Relaxed surfaces of BiTeI (P3m1)

Miller indices refer to the conventional cell with roughly a = 4.4 Å, c = 7.2 Å. A slab's termination, or an adsorbate's site, needn't be the most stable one. Unless it was free, the lattice is the bulk crystal's, which may come from another functional.

A (11-20) slab (8 Bi, 8 I and 8 Te atoms), relaxed in r2SCAN+rVV10:
24
Lattice="7.5736 0 0 0 7.0751 0 0 0 29.7642" pbc="T T F"
I 1.222 5.098 7.177
Te 6.333 1.746 7.368
Bi 3.964 0.12 7.459
I 4.934 5.038 9.199
Bi 0.068 7.036 9.272
Te 2.519 1.714 9.473
Te 6.289 1.638 11.626
I 1.23 4.917 11.621
Bi 3.771 7.074 11.691
I 5.011 4.92 13.739
Bi 7.531 7.014 13.745
Te 2.48 1.652 13.812
Te 6.267 1.652 15.952
I 1.225 4.92 16.026
Bi 3.744 7.014 16.02
Te 2.503 1.638 18.139
I 5.016 4.917 18.144
Bi 7.558 7.074 18.074
Te 6.305 1.714 20.291
Bi 3.855 7.036 20.492
I 1.147 5.038 20.565
Bi 0.177 0.12 22.306
Te 2.546 1.746 22.397
I 5.009 5.098 22.587

A (11-20) slab (11 Bi, 11 I and 11 Te atoms), relaxed in r2SCAN+rVV10 with the first 9 atoms held:
33
Lattice="7.5736 0 0 0 7.0751 0 0 0 36.3232" pbc="T T F"
Bi 3.787 0.003 15.975
Te 6.311 1.698 15.975
I 1.262 4.982 15.975
Bi 0 0.003 18.162
Te 2.525 1.698 18.162
I 5.049 4.982 18.162
Bi 3.787 0.003 20.348
Te 6.311 1.698 20.348
I 1.262 4.982 20.348
I 1.256 5.163 7.193
Te 6.365 1.808 7.367
Bi 4.003 0.177 7.471
I 4.975 5.106 9.228
Bi 0.104 0.037 9.286
Te 2.555 1.787 9.476
Te 6.323 1.721 11.629
I 1.269 4.992 11.616
Bi 3.808 0.081 11.693
Bi 7.568 0.024 13.765
Te 2.516 1.739 13.82
I 5.048 5 13.754
Te 2.516 1.739 22.503
Bi 7.568 0.024 22.558
I 5.048 5 22.569
Bi 3.808 0.081 24.63
Te 6.323 1.721 24.694
I 1.269 4.992 24.708
Te 2.555 1.787 26.848
Bi 0.104 0.037 27.037
I 4.975 5.106 27.095
Bi 4.003 0.177 28.852
Te 6.365 1.808 28.956
I 1.256 5.163 29.131
